Relaxed structures: amorphous SiO2/HfO2 with an oxide layer of 50% Be and 50% Sr

Each slab has the added oxide between SiO2 below and HfO2 above. Learned potentials melted, quenched and relaxed it. DFT then relaxed only its middle, for up to 12 steps.

A slab (Be4Hf24O104Si24Sr4), relaxed in r2SCAN:
160
Lattice="10.5 0 0 0 10.5 0 0 0 28" pbc="T T F"
O 7.487 4.775 5.026
O 4.785 4.361 5.135
O 6.222 2.207 5.298
O 2.153 3.563 5.495
O 9.976 4.324 5.459
O 9.567 6.902 5.491
Si 6.265 3.812 5.584
O 1.538 8.068 5.711
O 0.274 1.742 5.785
Si 8.825 5.439 5.789
O 9.984 9.557 5.88
O 6.051 10.086 5.858
O 8.296 1.01 5.952
Si 0.625 3.317 6.029
Si 3.409 4.463 6.018
O 2.889 5.972 6.04
O 4.306 8.141 6.115
Si 10.488 8.053 6.229
Si 6.728 1.001 6.282
Si 9.77 0.587 6.372
Si 2.859 7.511 6.479
Si 5.507 8.925 6.861
O 6.395 3.799 7.204
O 8.242 5.737 7.275
O 6.797 7.999 7.299
O 0.604 3.731 7.583
O 3.838 4.085 7.552
O 6.477 1.127 7.91
O 0.049 7.833 7.881
O 9.853 0.628 7.979
Si 7.15 6.618 8.092
O 2.609 7.785 8.063
Si 5.287 4.387 8.214
O 4.895 9.647 8.179
O 5.663 5.964 8.28
Si 1.268 8.105 8.892
Si 5.934 0.114 9.036
Si 0.849 3.533 9.168
O 1.258 9.723 9.311
Si 0.115 0.451 9.375
O 7.654 7.072 9.548
O 0.926 1.911 9.572
O 5.46 3.668 9.652
O 2.141 4.413 9.721
O 7.095 9.705 9.66
O 10.313 4.521 9.994
O 1.118 7.016 10.053
O 5.246 1.043 10.197
Si 1.117 5.452 10.547
Si 7.117 8.288 10.514
O 9.747 0.125 10.657
Si 5.273 2.614 10.88
Sr 2.846 0.608 11.039
O 5.677 8.079 11.133
O 8.373 8.45 11.53
O 3.867 2.705 11.598
O 6.477 2.663 12.005
Si 9.322 9.725 12.013
O 1.221 5.518 12.108
O 3.351 9.005 12.171
Be 4.837 8.559 12.329
O 7.519 5.095 12.432
O 0.169 8.851 12.406
Sr 9.426 6.296 12.741
O 8.573 0.162 13.015
Sr 3.305 4.757 13.131
Si 6.848 3.891 13.155
O 1.95 0.499 13.293
Hf 1.819 8.991 13.51
O 5.653 8.792 13.652
Sr 6.525 0.77 13.853
O 5.479 4.075 13.975
O 2.442 2.977 14.335
O 7.767 3.136 14.339
O 2.854 7.611 14.485
Si 2.426 1.398 14.552
O 8.458 8.154 14.581
O 10.305 3.448 14.709
O 0.065 6.473 14.989
O 3.777 0.685 15.122
Hf 6.519 8.086 15.211
O 0.445 9.123 15.209
Be 1.188 3.195 15.333
Be 5.457 4.908 15.349
O 6.591 6.125 15.336
Si 9.869 7.921 15.345
O 4.012 5.525 15.442
Si 8.937 3.286 15.477
O 1.182 1.4 15.63
Si 3.434 6.948 15.83
O 6.318 9.923 16.244
O 8.593 2.049 16.528
O 4.596 7.969 16.506
O 1.512 4.028 16.686
O 9.076 4.46 16.72
O 6.036 4.351 16.843
Be 6.84 5.711 16.841
O 2.185 6.759 16.891
O 9.434 7.439 16.855
Hf 4.115 0.086 17.047
Hf 0.358 5.732 17.018
O 2.305 9.467 17.117
Hf 0.748 0.283 17.215
O 9.301 10.053 17.26
Hf 7.491 0.502 17.535
O 5.531 1.478 17.551
O 2.758 1.396 17.785
O 6.958 6.963 17.765
O 0.272 1.889 18.379
Hf 2.064 3.139 18.445
Hf 9.116 3.187 18.507
Hf 5.817 3.262 18.485
Hf 5.457 7.899 18.638
Hf 2.219 8.028 18.584
Hf 9.317 8.46 18.56
O 0.443 7.016 18.694
O 7.595 1.881 18.937
O 3.924 3.907 18.923
O 0.351 4.414 18.941
O 4.197 9.57 18.887
O 3.867 6.909 18.989
O 0.531 9.54 19.02
O 7.432 9.463 18.954
O 7.499 4.397 19.058
O 2.214 3.158 20.656
O 5.716 3.155 20.654
O 9.211 3.156 20.653
O 2.218 8.408 20.66
O 5.712 8.406 20.653
O 9.213 8.405 20.656
O 9.213 0.432 20.85
O 5.714 5.683 20.848
O 2.214 0.435 20.852
O 5.712 0.434 20.852
O 2.215 5.686 20.85
O 9.214 5.684 20.85
Hf 0.463 4.573 21.138
Hf 3.964 4.571 21.136
Hf 7.463 4.571 21.137
Hf 0.464 9.822 21.141
Hf 3.963 9.82 21.142
Hf 7.462 9.821 21.138
Hf 2.214 1.908 22.24
Hf 5.713 1.908 22.241
Hf 9.213 1.909 22.238
Hf 2.216 7.157 22.242
Hf 5.714 7.158 22.238
Hf 9.214 7.158 22.241
O 0.461 3.205 22.611
O 3.965 3.203 22.612
O 7.464 3.205 22.614
O 0.463 8.454 22.616
O 3.967 8.453 22.618
O 7.461 8.454 22.613
O 0.463 0.763 22.665
O 3.962 0.761 22.667
O 7.464 0.763 22.663
O 0.465 6.012 22.665
O 3.965 6.01 22.663
O 7.464 6.012 22.662

A slab (Be4Hf24O104Si24Sr4), relaxed in r2SCAN:
160
Lattice="10.5 0 0 0 10.5 0 0 0 28" pbc="T T F"
O 8.751 1.072 5.076
O 0.899 1.515 5.192
O 9.747 3.645 5.283
O 7.981 8.925 5.353
O 6.188 0.344 5.553
O 3.649 1.097 5.607
O 9.071 6.394 5.56
Si 9.928 2.061 5.663
Si 7.746 10.481 5.793
O 7.373 4.471 5.932
Si 8.949 4.845 6.065
Si 2.13 1.106 6.191
Si 8.864 7.868 6.235
O 10.311 8.581 6.314
Si 5.07 1.144 6.406
O 5.533 2.681 6.572
O 1.906 10.106 6.767
Si 6.373 3.944 7.082
O 9.815 1.931 7.292
O 2.064 2.247 7.324
O 8.029 0.079 7.399
O 5.334 5.141 7.423
Si 0.784 9.171 7.451
O 9.45 4.824 7.622
O 8.181 7.773 7.72
O 4.922 0.519 7.906
O 1.421 7.861 8.136
Si 9.256 0.728 8.231
O 7.304 3.575 8.376
O 10.433 10.126 8.463
O 3.167 4.187 8.573
Si 4.35 5.271 8.692
Si 2.384 2.801 8.788
O 3.718 6.763 8.771
Si 8.509 4.502 8.922
Si 7.954 7.479 9.323
O 0.965 3.019 9.428
Si 2.486 7.699 9.394
Si 4.732 0.924 9.465
O 7.939 5.886 9.512
O 8.731 1.141 9.676
O 3.285 1.695 9.652
O 6.502 8.035 9.856
O 5.215 4.903 9.982
O 2.549 9.143 10.03
O 5.872 1.936 10.104
O 9.135 3.69 10.155
O 4.862 10.079 10.348
O 9.055 8.077 10.377
Si 0.122 3.44 10.725
O 2.098 6.711 10.682
Si 5.982 9.105 10.952
Si 8.427 0.607 11.142
O 7.219 10.062 11.312
O 0.575 4.819 11.406
Si 4.919 4.678 11.519
Si 6.286 2.269 11.659
O 9.666 10.257 11.722
Sr 1.694 0.029 11.813
O 3.626 3.726 11.847
O 0.55 2.359 11.852
Si 9.45 8.578 11.901
O 7.827 1.836 12.026
O 6.234 3.866 12.052
O 4.686 6.09 12.196
Si 1.791 7.217 12.178
O 0.523 8.218 12.171
O 5.562 8.515 12.435
O 5.163 1.555 12.566
Be 3.905 2.368 12.57
O 3.052 8.138 12.78
Hf 1.64 4.127 12.916
Si 4.503 7.433 13.054
O 8.514 8.285 13.131
O 1.713 6.104 13.345
O 2.709 2.1 13.521
O 0.232 3.713 14.184
O 0.462 10.492 14.297
Sr 7.52 10.076 14.459
O 3.211 4.296 14.609
O 4.685 6.873 14.581
Sr 8.518 4.386 14.946
Hf 0.211 1.865 14.993
Si 3.224 2.682 14.995
O 8.708 1.863 15.057
Be 3.959 5.553 15.137
O 4.715 2.313 15.386
Be 10.486 9.816 15.568
O 2.043 2.181 15.969
O 10.091 8.474 16.167
Sr 1.703 7.21 16.337
O 7.032 8.453 16.644
O 10.253 0.454 16.675
O 10.251 3.1 16.749
O 3.842 5.75 16.655
O 10.139 5.772 16.727
O 7.12 5.916 16.72
O 3.789 8.574 16.677
O 6.994 0.601 16.806
O 7.079 3.225 16.834
Hf 5.313 7.341 17.075
Hf 5.422 1.906 17.224
Hf 8.662 1.979 17.242
Hf 8.736 7.242 17.175
O 3.575 1.002 17.407
Be 2.209 1.869 17.675
O 2.024 3.398 18.198
O 1.678 8.786 18.249
Hf 0.063 4.5 18.261
Hf 3.48 9.752 18.33
O 5.104 3.521 18.375
Hf 7.015 4.647 18.359
Hf 3.443 4.772 18.438
Hf 7.034 9.797 18.407
Hf 0.06 9.9 18.414
O 5.32 8.68 18.627
O 8.835 8.701 18.57
O 8.752 3.507 18.684
O 1.567 0.835 18.798
O 1.733 5.892 18.754
O 8.683 6.034 18.843
O 5.308 6.054 18.781
O 5.514 0.72 18.899
O 8.737 0.724 18.853
O 0.02 4.839 20.496
O 3.512 4.832 20.493
O 7.013 4.833 20.491
O 0.013 10.089 20.491
O 3.514 10.084 20.488
O 7.018 10.082 20.489
O 0.015 2.117 20.682
O 3.515 2.11 20.685
O 7.017 2.109 20.685
O 0.017 7.365 20.684
O 3.515 7.359 20.687
O 7.017 7.359 20.685
Hf 1.763 0.998 20.971
Hf 5.265 0.996 20.972
Hf 8.767 0.997 20.974
Hf 1.765 6.246 20.979
Hf 5.265 6.246 20.976
Hf 8.767 6.248 20.975
Hf 0.016 3.583 22.077
Hf 3.515 3.581 22.076
Hf 7.016 3.581 22.074
Hf 0.017 8.835 22.075
Hf 3.516 8.832 22.073
Hf 7.017 8.832 22.074
O 5.264 4.874 22.449
O 8.763 4.875 22.446
O 1.764 10.127 22.443
O 5.265 10.125 22.445
O 8.764 10.125 22.449
O 1.764 2.433 22.5
O 5.266 2.433 22.499
O 8.768 2.433 22.502
O 1.766 4.876 22.456
O 1.766 7.686 22.503
O 5.266 7.684 22.499
O 8.767 7.684 22.502

A slab (Be4Hf24O104Si24Sr4), relaxed in r2SCAN:
160
Lattice="10.5 0 0 0 10.5 0 0 0 29" pbc="T T F"
O 8.5 3.417 5.18
O 6.526 1.433 5.699
Si 7.221 2.867 6.1
O 3.839 0.305 6.268
O 5.876 3.805 6.313
Si 9.366 3.855 6.57
Si 5.399 0.698 6.665
O 9.153 5.465 6.722
O 0.466 3.497 6.79
O 6.089 9.77 6.933
O 1.533 9.385 7.12
Si 2.679 0.043 7.416
O 3.312 3.668 7.413
O 8.234 2.994 7.452
O 7.688 7.738 7.51
O 1.906 1.447 7.648
Si 4.943 3.433 7.624
Si 1.785 3.06 7.715
Si 8.811 6.591 7.843
O 5.182 1.82 7.855
O 10.291 7.312 8.035
Si 6.584 8.789 8.1
Si 1.046 8.331 8.298
O 2.461 7.602 8.742
O 5.242 8.067 8.723
O 5.672 4.279 8.803
O 3.459 9.999 8.762
O 8.081 5.749 9.041
O 7.314 9.8 9.149
O 1.367 3.552 9.211
Si 3.756 8.474 9.294
O 0.505 9.265 9.512
Si 6.91 4.893 9.713
O 9.764 2.103 10.333
Si 0.748 2.765 10.502
O 7.685 3.763 10.527
Si 7.467 10.21 10.684
O 7.219 1.316 10.788
O 6.352 5.835 10.943
O 3.917 8.383 10.906
Be 10.35 9.098 10.88
O 1.874 1.724 11.015
Si 8.346 2.425 11.053
O 8.875 9.885 11.323
O 10.015 7.596 11.413
O 6.185 9.627 11.515
O 0.449 3.819 11.682
O 3.726 0.235 11.945
Si 4.653 9.396 11.917
Si 2.059 0.525 12.128
O 0.932 9.928 12.062
O 1.893 6.826 12.151
O 4.362 5.695 12.476
Si 5.965 5.683 12.481
O 8.461 2.565 12.713
Si 0.333 7.11 12.651
Si 2.889 5.965 13.039
Si 0.739 4.13 13.23
O 6.361 4.215 13.164
O 2.388 4.412 13.238
Sr 4.266 2.494 13.304
O 0.027 5.59 13.416
O 4.763 8.832 13.444
O 2.203 1.219 13.59
O 6.481 6.794 13.567
Sr 9.41 10.028 13.627
Si 7.636 3.335 13.895
O 0.075 8.011 13.973
Si 5.997 8.233 14.338
O 0.48 3.043 14.373
O 2.907 6.661 14.482
O 7.27 9.101 14.674
Be 1.63 2.015 14.784
O 6.756 2.252 14.788
O 8.393 4.352 14.85
O 2.994 2.798 15.44
Sr 10.189 6.541 15.657
O 5.219 7.678 15.707
Sr 6.651 5.475 15.835
O 0.984 1 16.023
Be 7.214 1.545 16.08
O 8.777 1.239 16.33
O 4.294 5.062 16.337
Hf 3.324 7.196 16.259
Si 2.975 4.054 16.384
O 1.679 5.069 16.414
O 1.581 8.243 16.529
Si 10.26 1.664 16.839
O 6.519 0.864 17.335
Hf 1.583 9.908 17.616
O 10.466 3.041 17.713
O 9.608 8.675 17.741
O 3.612 8.808 17.79
O 6.193 3.609 17.852
O 3.104 0.765 18.046
O 3.039 3.646 18.024
O 6.615 8.996 18.133
Hf 8.295 10.207 18.135
O 10.349 0.606 18.172
O 3.098 6.261 18.179
O 9.831 5.85 18.272
O 6.812 6.028 18.297
Hf 4.968 10.332 18.288
Hf 1.202 5.133 18.457
Hf 4.926 5.091 18.489
Be 8.36 5.449 19.096
O 8.304 1.397 19.406
Hf 6.691 2.639 19.461
Hf 10.014 7.72 19.483
O 1.413 9.132 19.528
O 5.021 1.363 19.635
Hf 3.126 2.25 19.567
Hf 6.646 7.654 19.616
Hf 3.127 7.783 19.575
Hf 10.248 2.247 19.655
O 1.297 6.659 19.793
O 8.284 4.028 19.89
O 4.877 6.651 19.854
O 1.231 3.866 19.979
O 4.801 3.878 20.045
O 4.791 9.215 20.019
O 8.431 9.254 19.981
O 1.436 1.356 20.052
O 8.379 6.693 20.082
O 3.096 8.085 21.643
O 6.596 8.088 21.648
O 3.094 2.833 21.652
O 6.591 2.837 21.655
O 10.097 2.841 21.651
O 10.095 8.09 21.652
O 3.097 0.111 21.846
O 6.598 0.116 21.841
O 10.097 0.117 21.838
O 3.095 5.359 21.84
O 6.597 5.363 21.842
O 10.094 5.367 21.849
Hf 1.342 4.248 22.134
Hf 4.845 4.244 22.133
Hf 8.346 4.251 22.136
Hf 1.346 9.499 22.13
Hf 4.847 9.498 22.13
Hf 8.347 9.499 22.13
Hf 3.096 1.582 23.236
Hf 6.597 1.582 23.236
Hf 10.097 1.584 23.232
Hf 3.097 6.832 23.227
Hf 6.597 6.835 23.231
Hf 10.096 6.837 23.237
O 1.342 2.876 23.608
O 4.842 2.877 23.612
O 8.348 2.876 23.606
O 1.348 8.127 23.603
O 4.845 8.127 23.602
O 8.345 8.129 23.604
O 1.345 0.433 23.659
O 4.849 0.435 23.657
O 8.347 0.434 23.658
O 1.348 5.686 23.66
O 4.846 5.686 23.654
O 8.344 5.687 23.665

A slab (Be4Hf24O104Si24Sr4), relaxed in r2SCAN:
160
Lattice="10.5 0 0 0 10.5 0 0 0 28" pbc="T T F"
O 1.021 2.878 5.238
O 8.848 3.365 5.218
O 9.662 0.844 5.368
O 3.728 3.622 5.403
O 1.872 5.429 5.425
O 8.555 5.945 5.447
O 8.934 8.699 5.365
O 5.6 1.878 5.706
O 6.349 4.383 5.699
Si 10.038 2.383 5.758
Si 2.183 3.877 5.833
Si 7.954 4.515 5.964
O 3.03 7.819 6.052
Si 8.817 10.15 6.1
Si 5.149 3.364 6.151
Si 9.135 7.288 6.167
O 4.617 9.996 6.22
O 7.244 10.468 6.217
O 0.26 7.228 6.344
Si 1.817 6.752 6.38
Si 5.798 0.552 6.596
Si 4.233 8.568 6.887
O 5.679 7.827 7.082
O 10.024 2.492 7.386
O 2.139 3.711 7.454
O 8.223 7.359 7.525
O 8.171 4.303 7.579
O 9.385 9.998 7.601
O 4.959 3.397 7.779
O 2.187 6.271 7.891
O 5.723 0.973 8.178
Si 9.48 3.697 8.327
Si 6.803 7.678 8.251
O 0.044 4.913 8.43
O 3.749 8.803 8.401
O 1.15 9.013 8.399
Si 1.66 4.864 8.486
O 2.679 0.664 8.647
Si 10.202 9.527 8.882
Si 5.476 2.381 8.965
O 6.18 6.332 8.961
Si 2.551 9.65 9.011
O 6.983 8.813 9.387
O 9.329 3.162 9.836
O 9.446 8.424 9.846
O 6.845 2.61 9.856
O 10.458 0.25 9.979
Sr 1.757 2.138 10.001
O 2.096 4.6 9.986
O 4.355 2.641 10.158
Si 6.012 6.356 10.568
Si 7.992 8.327 10.614
O 2.759 9.262 10.595
Si 8.148 2.657 10.841
O 7.522 6.798 11.008
O 4.99 7.544 11.03
O 5.521 4.907 11.076
O 8.555 1.196 11.441
O 2.62 6.755 11.387
Si 3.508 8.097 11.437
Si 4.703 3.557 11.511
Si 2.122 5.25 11.514
Si 10.118 0.574 11.597
O 0.662 1.703 12.034
O 7.911 9.159 11.972
O 3.275 4.215 12.095
O 8.037 3.542 12.167
O 0.75 5.215 12.256
O 5.337 2.697 12.668
O 10.242 9.888 12.663
Be 9.24 8.739 12.786
O 3.577 8.751 12.89
Be 10.154 5.92 13.036
O 9.369 7.261 13.135
Sr 6.686 0.613 13.294
Si 7.999 4.153 13.696
O 6.937 5.373 13.719
O 9.324 5.034 14.002
Be 8.224 6.449 14.001
Sr 1.792 1.275 14.183
Sr 4.585 4.946 14.265
Si 4.082 8.66 14.443
O 5.686 8.906 14.353
O 7.846 3.054 14.902
O 2.984 3.213 14.944
Be 7.079 8.648 14.913
O 3.597 7.178 14.981
O 7.981 9.928 14.986
O 3.371 10.006 15.072
O 7.738 7.277 15.269
O 9.85 1.522 16.616
O 1.956 1.378 16.719
O 4.413 5.006 16.748
O 1.832 5.136 16.721
Hf 3.015 3.264 16.835
O 9.873 8.507 16.79
Hf 8.706 10.259 16.792
O 4.475 1.593 16.87
Hf 8.499 3.069 16.913
O 9.314 5.042 16.933
O 4.543 8.515 16.942
O 2.035 8.566 16.897
Hf 3.053 6.805 17.015
Hf 8.512 6.978 17.101
Hf 3.266 10.268 17.128
O 7.408 1.22 17.413
O 7.444 8.895 17.616
O 6.807 3.558 17.906
O 6.823 6.522 18.12
Hf 0.61 1.489 18.328
Hf 0.483 5.04 18.278
Hf 5.715 1.704 18.351
O 1.6 3.289 18.428
Hf 5.53 5.006 18.394
Hf 5.746 8.358 18.422
Hf 0.654 8.562 18.39
O 1.647 6.75 18.596
O 9.594 3.163 18.743
O 1.839 10.309 18.687
O 4.342 6.747 18.824
O 9.656 6.839 18.841
O 4.763 10.303 18.78
O 9.738 10.311 18.758
O 4.402 3.289 18.867
O 0.338 1.53 20.478
O 5.591 1.533 20.498
O 0.339 5.025 20.482
O 5.589 5.031 20.497
O 0.339 8.53 20.48
O 5.592 8.527 20.496
O 3.063 1.529 20.685
O 8.31 1.526 20.682
O 3.065 5.025 20.688
O 8.31 5.027 20.675
O 3.066 8.53 20.687
O 8.311 8.526 20.672
Hf 4.181 3.277 20.983
Hf 9.428 3.277 20.96
Hf 4.182 6.778 20.98
Hf 9.429 6.776 20.96
Hf 4.179 10.28 20.979
Hf 9.427 10.276 20.959
Hf 1.587 1.526 22.068
Hf 6.846 1.525 22.079
Hf 1.591 5.024 22.07
Hf 6.846 5.026 22.076
Hf 1.59 8.527 22.067
Hf 6.848 8.524 22.075
O 0.296 3.276 22.435
O 0.297 6.777 22.434
O 0.294 10.282 22.433
O 2.738 3.274 22.504
O 5.552 3.281 22.456
O 7.994 3.277 22.493
O 2.737 6.777 22.497
O 5.551 6.778 22.456
O 7.995 6.777 22.491
O 2.736 10.277 22.5
O 5.55 10.28 22.451
O 7.994 10.271 22.493

A slab (Be4Hf24O104Si24Sr4), relaxed in r2SCAN:
160
Lattice="10.5 0 0 0 10.5 0 0 0 28" pbc="T T F"
O 0.058 4.29 5.019
O 0.013 8.662 5.011
O 9.067 2.102 5.127
O 8.322 10.027 5.09
O 1.52 6.485 5.262
O 8.272 7.332 5.285
O 6.614 1.457 5.408
O 2.605 4.09 5.384
O 2.578 8.879 5.351
O 8.034 4.657 5.481
Si 9.26 3.594 5.688
Si 1.286 8.006 5.739
Si 9.034 8.709 5.66
Si 8.101 0.973 5.763
Si 1.323 4.971 5.758
O 4.821 10.1 5.774
O 4.25 2.17 5.868
O 4.728 7.453 5.905
O 4.949 4.838 6.206
Si 3.943 8.838 6.201
Si 5.319 1.043 6.264
Si 3.852 3.66 6.296
Si 8.076 6.075 6.288
Si 5.199 6.271 6.911
O 6.773 6.34 7.172
O 9.481 3.463 7.305
O 9.126 8.83 7.285
O 8.233 0.871 7.386
O 1.112 4.947 7.387
O 9.29 6.03 7.37
O 1.049 8.034 7.352
O 3.565 8.89 7.78
O 5.707 0.946 7.854
O 3.523 3.583 7.856
Si 10.117 4.784 8.009
Si 10.39 8.672 8.287
O 4.507 6.543 8.358
Si 7.152 0.854 8.605
O 1.491 1.993 8.633
O 0.316 10.136 8.852
Si 4.106 7.954 9.003
Si 2.777 2.871 9.115
O 7.464 9.968 9.378
Si 0.641 1.012 9.617
O 7.278 2.132 9.633
O 9.777 5.112 9.565
O 10.211 7.719 9.567
O 5.434 8.496 9.733
O 3.792 1.737 9.825
O 7.75 7.21 9.845
O 9.803 1.749 10.139
O 3 7.698 10.133
O 2.377 3.906 10.242
Si 9.249 6.582 10.197
Si 6.976 8.616 10.157
O 1.596 0.829 10.918
Si 8.428 2.148 10.853
Si 3.2 0.907 11.144
Sr 5.511 3.48 11.413
O 3.62 9.862 11.43
O 8.389 3.545 11.641
Be 2.206 4.489 11.628
Si 2.895 8.407 11.584
O 7.151 8.955 11.737
O 9.289 6.339 11.782
O 7.798 1.058 11.864
O 1.338 8.415 11.93
O 9.668 9.803 12.05
O 3.601 5.029 12.165
O 3.881 1.741 12.321
Si 8.115 10.077 12.469
O 0.958 4.403 12.607
O 3.649 7.627 12.789
Hf 9.421 4.779 13.005
Si 0.436 9.288 12.952
Si 3.846 6.1 13.368
Be 3.942 2.603 13.571
O 1.257 10.451 13.662
O 5.289 3.225 13.81
O 5.34 6.086 13.984
O 7.896 10.039 14.024
O 7.774 4.842 14.208
O 10.305 8.39 14.156
O 2.773 2.572 14.478
O 2.772 5.685 14.532
Hf 1.409 3.924 14.621
O 9.974 3.26 14.716
O 10.145 5.776 14.828
Sr 7.128 7.923 14.865
Sr 3.245 0.084 14.971
Sr 9.796 0.599 15.166
Hf 5.959 4.471 15.17
Hf 0.151 7.63 15.944
O 5.627 9.357 15.955
Hf 8.848 4.611 16.113
Be 2.911 5.597 16.154
O 7.202 3.124 16.257
O 1.393 1.34 16.502
O 1.7 4.475 16.479
O 7.049 5.77 16.524
O 4.473 5.166 16.592
O 1.333 9.187 16.578
O 1.959 6.801 16.814
O 9.041 8.497 16.763
Be 1.86 0.052 17.279
O 9.153 1.038 17.439
O 9.687 6.122 17.362
O 3.462 10.06 17.47
O 9.47 3.533 17.735
Hf 5.37 9.365 17.807
Hf 0.371 2 18.042
Hf 7.63 2.111 18.018
O 4.323 7.572 18.03
Hf 5.662 5.976 18.058
Hf 0.987 5.465 18.169
O 6.828 7.681 18.344
Hf 2.434 8.332 18.282
O 6.397 0.51 18.56
O 1.283 0.197 18.739
O 1.619 3.585 18.746
Hf 8.862 7.776 18.654
O 6.605 4.141 18.778
O 0.404 7.702 18.91
O 2.396 6.389 19.311
O 8.177 1.712 19.971
O 3.158 9.373 20.115
O 0.286 1.978 20.171
O 0.087 5.262 20.202
O 8.307 6.336 20.335
O 8.479 9.167 20.391
O 4.89 5.55 20.451
O 5.794 8.925 20.532
Hf 1.683 0.374 20.732
Hf 1.398 3.719 20.697
Hf 6.382 4.032 20.718
Hf 6.824 0.27 20.8
O 5.687 2.11 20.872
Hf 1.29 6.981 20.954
O 0.832 8.95 21.069
O 2.71 2.27 21.224
Hf 6.961 7.454 21.48
Hf 9.381 1.955 21.642
O 2.326 5.176 21.703
O 8.015 3.45 21.764
Hf 9.17 5.263 21.86
Hf 4.169 9.09 21.935
Hf 9.554 9.234 22.101
O 6.892 5.526 22.166
O 2.873 7.504 22.161
O 8.204 0.412 22.308
O 0.202 0.506 22.253
Hf 4.296 1.86 22.305
O 10.478 3.643 22.285
Hf 4.18 5.763 22.266
O 10.253 6.923 22.346
O 5.488 0.171 22.426
O 2.975 0.152 22.465
O 5.258 7.476 22.699
O 4.627 3.811 22.78
O 8.02 8.212 22.872

A slab (Be4Hf24O104Si24Sr4), relaxed in r2SCAN:
160
Lattice="10.5 0 0 0 10.5 0 0 0 28" pbc="T T F"
O 4.976 3.59 5.163
O 7.311 4.863 5.214
O 5.118 6.359 5.223
O 6.064 8.851 5.275
O 5.819 0.955 5.364
O 8.28 0.032 5.495
O 0.345 1.408 5.541
O 8.697 2.614 5.469
O 3.318 1.573 5.641
Si 5.746 4.946 5.679
Si 4.845 2.131 5.915
O 3.46 8.271 5.878
Si 6.719 10.214 5.9
Si 9.296 1.217 6.045
Si 8.514 4.124 6.027
O 9.864 5.05 5.972
Si 5.002 7.804 5.953
Si 1.825 1.175 6.219
O 1.703 10.051 6.224
O 1.164 7.209 6.43
Si 2.095 8.552 6.705
Si 0.31 5.913 7.004
O 5.679 4.941 7.312
O 5.481 2.404 7.425
O 1.847 2.175 7.507
O 7.958 3.794 7.523
O 6.62 9.999 7.537
O 5.318 7.782 7.553
O 9.252 0.925 7.674
O 1.253 4.799 7.736
Si 6.4 3.652 7.996
O 9.771 6.56 8.029
O 2.117 8.838 8.303
Si 1.799 3.466 8.485
Si 5.643 9.071 8.486
O 8.858 8.914 8.703
O 4.357 10.012 8.804
Si 9.258 10.48 8.97
Si 9.394 7.532 9.258
O 0.679 2.901 9.536
O 2.918 4.1 9.526
O 0.24 0.154 9.59
O 6.626 3.701 9.574
O 2.401 6.578 9.714
Si 1.788 8.069 9.731
O 2.593 1.303 9.754
O 6.236 8.434 9.858
Si 4.033 0.627 9.981
O 5.37 1.533 9.991
O 8.182 0.488 10.056
O 0.213 7.806 10.119
O 8.289 6.813 10.213
Si 0.944 1.426 10.409
Sr 9.352 4.308 10.679
Si 2.484 5.241 10.661
Si 6.089 2.713 10.764
Si 6.828 7.311 10.875
O 5.998 5.935 10.98
O 2.282 8.848 11.025
O 9.97 2.021 11.244
O 4.033 0.095 11.522
Si 8.598 1.212 11.458
O 1.147 4.883 11.522
O 7.451 2.392 11.59
O 5.094 3.512 11.702
O 1.44 0.74 11.847
O 3.58 5.573 11.81
Si 5.124 5.098 12.114
Si 2.58 10.088 12.056
O 7.03 7.906 12.335
O 8.687 0.286 12.697
Be 0.842 5.088 13.114
Sr 10.493 8.55 13.246
O 10.158 6.1 13.453
O 5.509 5.327 13.595
O 2.599 9.641 13.556
O 6.257 10.118 13.556
Be 7.633 0.301 13.813
Si 6.847 8.622 13.81
O 1.565 4.799 14.421
O 8.367 8.782 14.412
Sr 4.128 0.743 14.648
Sr 3.759 6.648 14.56
Be 0.494 6.148 14.788
O 1.341 7.523 14.876
O 5.959 7.833 14.89
O 7.95 0.724 15.216
Be 8.65 9.823 15.602
O 2.634 2.297 16.288
O 10.139 9.797 16.396
O 5.37 2.555 16.516
Hf 1.459 4.189 16.54
O 0.07 5.92 16.466
O 5.085 10.111 16.476
O 0.137 2.543 16.601
O 5.243 5.939 16.641
O 7.799 5.93 16.562
O 2.569 6.061 16.63
O 2.388 9.612 16.597
O 7.853 2.733 16.708
O 7.605 9.428 16.81
Hf 6.771 0.921 16.898
Hf 6.647 7.585 16.862
Hf 1.435 7.77 16.873
Hf 1.315 0.822 16.98
Hf 6.659 4.295 17.055
Hf 4.021 2.482 18.069
Hf 9.29 2.622 18.144
O 2.874 4.159 18.099
Hf 9.287 5.982 18.088
Hf 3.988 9.633 18.099
Hf 3.927 5.991 18.153
Hf 9.155 9.49 18.208
O 2.942 7.828 18.302
O 2.825 0.841 18.399
O 8.172 0.833 18.362
O 8.144 7.673 18.366
O 0.203 4.317 18.483
O 8.11 4.352 18.526
O 0.148 7.85 18.49
O 5.429 7.868 18.464
O 0.153 0.775 18.611
O 5.427 0.851 18.621
O 5.376 4.254 18.616
O 4.277 2.56 20.25
O 9.528 2.556 20.249
O 4.279 6.053 20.244
O 9.527 6.058 20.244
O 4.277 9.569 20.242
O 9.525 9.568 20.241
O 1.552 2.558 20.448
O 6.803 2.555 20.438
O 1.55 6.055 20.442
O 6.801 6.051 20.445
O 1.55 9.559 20.438
O 6.799 9.554 20.442
Hf 0.434 0.808 20.733
Hf 5.684 0.805 20.73
Hf 0.436 4.304 20.736
Hf 5.684 4.301 20.735
Hf 0.437 7.808 20.729
Hf 5.69 7.803 20.732
Hf 3.021 2.556 21.836
Hf 8.267 2.552 21.831
Hf 3.022 6.055 21.827
Hf 8.272 6.052 21.83
Hf 3.021 9.56 21.826
Hf 8.272 9.556 21.827
O 4.31 0.808 22.204
O 9.559 0.804 22.205
O 4.312 4.307 22.208
O 9.56 4.307 22.204
O 4.314 7.809 22.197
O 9.564 7.809 22.198
O 1.868 0.805 22.259
O 7.117 0.805 22.256
O 1.871 4.309 22.262
O 7.12 4.3 22.26
O 1.875 7.808 22.25
O 7.125 7.803 22.256
